Relaxed surfaces of Co3InSnS2 (R-3m)

Miller indices refer to the conventional cell with roughly a = 5.3 Å, c = 13.7 Å. A slab's termination, or an adsorbate's site, needn't be the most stable one. Unless it was free, the lattice is the bulk crystal's, which may come from another functional.

A (0001) slab (12 Co, 4 In, 8 S and 4 Sn atoms), relaxed in RPBE:
28
Lattice="5.3509 0 0 0 9.268 0 0 0 23.5513" pbc="T T F"
In 0 0.05 7.138
S 0 3.225 7.916
S 2.675 7.587 7.89
Co 0 1.591 9.462
Sn 2.675 1.564 9.539
Co 1.308 3.835 9.543
Co 4.042 3.835 9.543
Co 2.675 6.202 9.547
Co 1.369 8.482 9.452
Co 3.982 8.482 9.452
Sn 0 6.162 9.633
S 0 0.01 10.943
S 2.675 4.619 11.029
In 0 3.096 11.787
In 2.675 7.716 11.764
S 0 6.194 12.522
S 2.675 1.535 12.609
Sn 2.675 4.65 13.918
Co 0 4.611 14.004
Co 1.367 6.978 14.008
Co 3.984 6.978 14.008
Sn 0 9.249 14.012
Co 1.306 2.33 14.099
Co 4.045 2.33 14.099
Co 2.675 9.222 14.089
S 2.675 7.588 15.636
S 0 3.226 15.662
In 2.675 1.495 16.413

A (0001) slab with N added as an adsorbate (12 Co, 4 In, 1 N, 8 S and 4 Sn atoms), relaxed in RPBE with the first 17 atoms held:
29
Lattice="5.3509 0 0 0 9.268 0 0 0 23.5513" pbc="T T F"
In 0 0.05 5.888
S 2.675 7.587 6.64
S 0 3.225 6.666
Co 0 1.591 8.212
Co 1.369 8.482 8.202
Co 3.982 8.482 8.202
Sn 2.675 1.564 8.289
Co 1.308 3.835 8.293
Co 4.042 3.835 8.293
Co 2.675 6.202 8.297
Sn 0 6.162 8.383
S 0 0.01 9.693
S 2.675 4.619 9.779
In 0 3.096 10.537
In 2.675 7.716 10.514
S 0 6.194 11.272
S 2.675 1.535 11.359
Sn 0 0.047 12.585
Sn 2.675 4.584 12.615
Co 1.311 2.352 12.824
Co 4.04 2.352 12.824
Co 2.675 9.17 12.776
Co 0 4.727 13.014
Co 1.294 6.897 13.003
Co 4.056 6.897 13.003
N 0 6.196 14.052
S 0 3.044 14.456
S 2.675 7.78 14.46
In 2.676 1.564 15.482

A (10-11) slab (24 Co, 8 In, 16 S and 8 Sn atoms), relaxed in r2SCAN+rVV10:
56
Lattice="5.231 0 0 0 9.4631 0 0 0 31.513" pbc="T T F"
Sn 0 6.019 7.234
Co 2.615 6.294 7.301
S 0 3.388 7.887
S 2.615 8.244 7.994
In 2.615 4.7 9.294
Co 1.315 7.141 9.318
Co 3.916 7.141 9.318
In 0 0.011 9.377
Co 1.242 2.437 9.363
Co 3.989 2.437 9.363
S 2.615 1.201 10.397
S 0 5.893 10.485
Co 2.615 3.044 11.474
Sn 0 3.081 11.488
Co 0 7.789 11.483
Sn 2.615 7.797 11.471
S 0 0.271 12.402
S 2.615 4.999 12.391
In 2.615 1.432 13.612
Co 1.311 3.804 13.605
Co 3.92 3.804 13.605
In 0 6.17 13.607
Co 1.309 8.542 13.612
Co 3.922 8.542 13.612
S 0 2.609 14.814
S 2.615 7.34 14.811
Co 0 4.539 15.751
Sn 2.615 4.536 15.758
Sn 0 9.264 15.755
Co 2.615 9.262 15.762
S 2.615 1.728 16.699
S 0 6.46 16.702
Co 1.304 0.533 17.908
Co 3.927 0.533 17.908
In 0 2.905 17.901
Co 1.307 5.258 17.902
Co 3.924 5.258 17.902
In 2.615 7.63 17.906
S 2.615 4.066 19.111
S 0 8.801 19.122
Co 0 1.293 20.039
Sn 2.615 1.257 20.025
Sn 0 6.004 20.042
Co 2.615 6.011 20.03
S 2.615 7.908 21.028
S 0 3.137 21.116
In 2.615 4.326 22.136
Co 1.374 1.901 22.15
Co 3.857 1.901 22.15
Co 1.301 6.659 22.195
Co 3.93 6.659 22.195
In 0 9.1 22.219
S 0 5.556 23.519
S 2.615 0.949 23.626
Co 0 7.506 24.212
Sn 2.615 7.781 24.279

A (02-21) slab (30 Co, 10 In, 20 S and 10 Sn atoms), relaxed in r2SCAN+rVV10:
70
Lattice="5.231 0 0 0 18.189 0 0 0 25.5082" pbc="T T F"
S 2.615 12.778 7.357
In 0 0.017 7.471
S 0 3.692 7.502
Sn 0 6.336 8.15
Sn 2.615 15.61 8.213
Co 2.615 6.526 8.328
Co 1.242 2.211 8.417
Co 3.989 2.211 8.417
Co 1.372 11.486 8.447
Co 3.859 11.486 8.447
Co 0 15.861 8.379
S 0 9.916 8.462
S 2.615 0.619 8.683
In 2.615 4.193 9.397
In 0 13.425 9.364
S 2.615 7.849 9.906
S 0 17.01 10.115
Co 0 10.752 10.429
Co 2.615 1.684 10.539
Co 1.309 6.267 10.517
Co 3.922 6.267 10.517
Sn 2.615 10.715 10.492
Sn 0 1.766 10.604
Co 1.318 15.398 10.56
Co 3.913 15.398 10.56
S 0 4.636 11.014
S 2.615 13.741 10.998
In 0 8.335 11.537
In 2.615 17.458 11.682
S 0 12.028 12.19
S 2.615 2.982 12.271
Co 1.312 10.398 12.704
Co 3.919 10.398 12.704
Co 1.312 1.363 12.804
Co 3.919 1.363 12.804
Co 0 5.881 12.754
Sn 2.615 5.881 12.754
Sn 0 14.975 12.754
Co 2.615 14.975 12.754
S 2.615 8.78 13.237
S 0 17.922 13.318
In 2.615 12.493 13.826
In 0 3.427 13.972
S 0 7.126 14.494
S 2.615 16.21 14.51
Sn 0 9.996 14.904
Co 1.318 14.552 14.948
Co 3.913 14.552 14.948
Sn 2.615 1.047 15.017
Co 1.309 5.494 14.991
Co 3.922 5.494 14.991
Co 2.615 10.077 14.969
Co 0 1.009 15.079
S 0 12.94 15.393
S 2.615 3.912 15.602
In 2.615 7.568 16.111
In 0 16.525 16.144
S 2.615 11.143 16.825
S 0 1.846 17.046
Co 1.372 0.275 17.061
Co 3.859 0.275 17.061
Co 1.242 9.551 17.092
Co 3.989 9.551 17.092
Co 0 14.089 17.129
Co 2.615 5.235 17.18
Sn 2.615 14.34 17.295
Sn 0 5.425 17.358
S 0 8.07 18.006
In 0 11.744 18.037
S 2.615 17.172 18.151

A (12-35) slab (24 Co, 8 In, 16 S and 8 Sn atoms), relaxed in r2SCAN+rVV10 with the first 24 atoms held:
56
Lattice="5.4063 0 0 2.5306 13.6065 0 0 0 27.1947" pbc="T T F"
Sn 3.048 5.466 11.358
Co 4.314 12.269 11.358
S 2.63 13.588 11.504
Co 1.783 1.177 12.08
Co 3.048 7.98 12.08
In 5.751 7.98 12.08
S 3.467 2.372 12.656
Co 1.783 3.69 12.802
Sn 3.048 10.494 12.802
S 5.505 5.009 12.948
Co 1.783 6.204 13.524
Co 3.048 13.007 13.524
In 5.751 13.007 13.524
S 3.467 7.399 14.101
Sn 0.518 1.915 14.247
Co 1.783 8.718 14.247
S 5.505 10.037 14.393
In 3.221 4.429 14.969
Co 5.924 4.429 14.969
Co 7.189 11.232 14.969
S 3.467 12.427 15.545
Co 4.659 0.139 15.691
Sn 5.924 6.942 15.691
S 2.975 1.458 15.837
S 6.137 11.501 7.225
S 0.671 0.941 8.037
Co 7.008 13.188 8.039
S 2.981 3.522 8.526
Co 4.444 2.054 8.72
S 5.782 6.171 8.901
In 2.957 11.423 9.235
Co 5.589 11.575 9.21
Co 4.421 4.71 9.413
Sn 2.795 0.463 9.767
S 2.773 8.444 9.958
Co 4.389 7.122 10.08
Co 3.037 2.961 10.599
In 5.835 2.963 10.653
Co 4.252 9.753 10.703
S 5.955 10.913 11.177
Co 4.632 2.665 16.378
In 3.2 9.466 16.381
Co 5.943 9.458 16.428
S 0.897 3.838 17.029
Co 4.622 5.168 17.082
S 2.977 6.502 17.225
Sn 5.76 12.041 17.16
Co 3.339 0.946 17.816
Co 4.661 7.675 17.765
In 0.696 0.896 17.853
S 6.267 8.911 18.499
Co 4.587 10.132 18.476
Sn 3.28 3.4 18.578
Co 3.335 5.916 19.177
In 6.101 5.921 19.268
Sn 3.292 8.382 19.851

A (01-15) slab (15 Co, 5 In, 10 S and 5 Sn atoms), relaxed in r2SCAN+rVV10 with the first 11 atoms held:
35
Lattice="5.231 0 0 2.6155 8.7814 0 0 0 25.6725" pbc="T T F"
S 2.615 7.8 11.563
Sn 2.615 4.426 11.797
Co 5.231 4.426 11.797
S 2.615 1.052 12.03
Co 1.308 2.479 12.953
Co 3.923 2.479 12.953
In 5.231 6.869 12.953
S 5.231 3.905 13.876
Co 2.615 0.531 14.11
Sn 5.231 0.531 14.11
S 2.615 5.939 14.344
S 5.231 0.136 7.327
Sn 5.231 3.461 7.325
Co 2.615 3.496 7.396
In 2.615 5.874 8.284
Co 1.282 1.469 8.459
Co 3.949 1.469 8.459
S 2.615 2.85 9.338
Co 2.615 8.264 9.439
Sn 5.231 8.335 9.505
S 5.231 4.968 9.721
In 5.231 1.979 10.658
Co 3.932 6.38 10.663
Co 6.53 6.38 10.663
In 2.615 2.912 15.246
Co 3.944 7.378 15.207
Co 6.518 7.378 15.207
S 2.615 0.02 16.23
Sn 5.231 5.37 16.255
Co 2.615 5.573 16.543
Co 1.257 3.49 17.356
Co 3.974 3.49 17.356
In 2.615 8.039 17.407
S 5.231 1.926 17.902
S 2.615 4.574 18.43

A (02-21) slab (15 Co, 5 In, 10 S and 5 Sn atoms), relaxed in r2SCAN+rVV10 with the first 14 atoms held:
35
Lattice="5.231 0 0 -2.6155 9.0945 0 0 0 24.8832" pbc="T T F"
S 0 4.631 10.387
In 0 8.342 11.012
S 2.615 2.959 11.637
Co 1.308 1.333 12.129
Co 3.923 1.333 12.129
Co 0 5.881 12.129
Sn 2.615 5.881 12.129
S 2.615 8.802 12.621
In 0 3.419 13.246
S 0 7.13 13.871
Co 0 0.957 14.363
Sn 2.615 0.957 14.363
Co -1.308 5.505 14.363
Co 1.308 5.505 14.363
S 0 3.615 6.722
Sn 0 6.336 7.539
Co 2.615 6.502 7.736
S 2.615 0.794 7.917
Co 1.245 2.358 7.859
Co 3.986 2.358 7.859
In 2.615 4.227 8.91
S 2.615 7.862 9.295
Sn 0 1.599 9.908
Co 2.615 1.654 9.87
Co -1.298 6.292 9.911
Co 1.298 6.292 9.911
S 2.615 3.88 14.803
In 2.615 7.494 15.611
S 0 2.016 16.229
Co 1.371 0.423 16.511
Co 3.86 0.423 16.511
Co 2.615 5.014 16.543
Sn 0 5.341 16.699
In 2.615 2.656 17.434
S 0 8.044 17.426

A (10-11) slab (12 Co, 4 In, 8 S and 4 Sn atoms), relaxed in r2SCAN+rVV10 with the first 14 atoms held:
28
Lattice="5.231 0 0 -2.6155 4.7316 0 0 0 30.5676" pbc="T T F"
Sn 0 3.089 11.463
Co 2.615 3.089 11.463
S 0 0.281 12.409
In 2.615 1.446 13.61
Co -1.308 3.812 13.61
Co 1.308 3.812 13.61
S 0 2.61 14.811
Co 0 4.534 15.757
Sn 2.615 4.534 15.757
S 2.615 1.727 16.702
Co 1.308 0.526 17.903
Co 3.923 0.526 17.903
In 0 2.892 17.903
S 2.615 4.056 19.104
Sn 2.615 1.413 7.167
Co 0 1.539 7.3
S 0 3.486 8.001
Co -1.303 2.387 9.317
Co 1.303 2.387 9.317
In 2.615 4.707 9.348
S 2.615 1.169 10.493
Co 0 1.294 20.02
Sn 2.615 1.29 19.997
S 0 3.11 21.117
Co 1.37 1.837 22.146
Co 3.861 1.837 22.146
In 2.615 4.276 22.214
S 2.615 0.922 23.568

A (12-38) slab (27 Co, 9 In, 18 S and 9 Sn atoms), relaxed in r2SCAN+rVV10 with the first 28 atoms held:
63
Lattice="7.5227 0 0 0.248 11.7737 0 0 0 26.6232" pbc="T T F"
Co 4.257 2.631 11.055
Sn 0.62 8.517 11.055
In 4.381 8.517 11.055
S 6.377 2.778 11.341
Co 2.439 4.412 11.655
Co 6.324 10.299 11.655
S 6.023 6.046 11.969
In 0.496 0.306 12.255
Sn 4.257 0.306 12.255
Co 0.62 6.193 12.255
S 2.739 6.341 12.541
Co 2.439 2.088 12.855
Co 6.324 7.975 12.855
S 2.386 9.608 13.169
Sn 0.62 3.869 13.455
In 4.381 3.869 13.455
Co 4.505 9.756 13.455
S 6.625 9.904 13.74
Co 6.324 5.651 14.054
Co 2.687 11.537 14.054
S 6.023 1.398 14.368
Co 0.62 1.545 14.654
In 0.744 7.432 14.654
Sn 4.505 7.432 14.654
S 2.739 1.693 14.94
Co 6.324 3.326 15.254
Co 2.687 9.213 15.254
S 2.386 4.96 15.568
S 6.55 3.698 7.402
S 6.262 7.552 8.24
Co 6.062 5.488 8.267
S 2.329 7.331 8.349
Co 4.337 7.213 8.86
S 2.473 11.089 9.081
Co 6.036 3.315 9.349
Co 2.444 9.071 9.455
S 6.157 10.845 9.554
In 0.477 5.001 9.898
Sn 4.267 4.987 9.979
Co 0.67 10.776 10.021
Co 2.363 6.681 10.381
Co 6.052 0.826 10.655
S 2.153 2.464 10.711
Sn 0.798 10.948 15.697
Co 4.481 5.087 15.832
In 4.592 11.019 15.839
S 6.59 5.237 16.162
Co 2.66 6.891 16.413
Co 6.416 1.036 16.486
S 6.254 8.557 16.694
In 0.783 2.845 17.029
Co 0.827 8.66 16.952
Sn 4.357 2.726 17.06
S 2.927 8.788 17.377
Co 6.603 10.48 17.514
Co 2.617 4.591 17.595
Co 4.62 0.404 18.15
Sn 0.751 6.258 18.198
In 4.585 6.331 18.282
S 6.669 0.572 18.597
Co 6.474 8.077 18.679
Sn 4.692 9.852 19.216
In 0.825 9.731 19.461
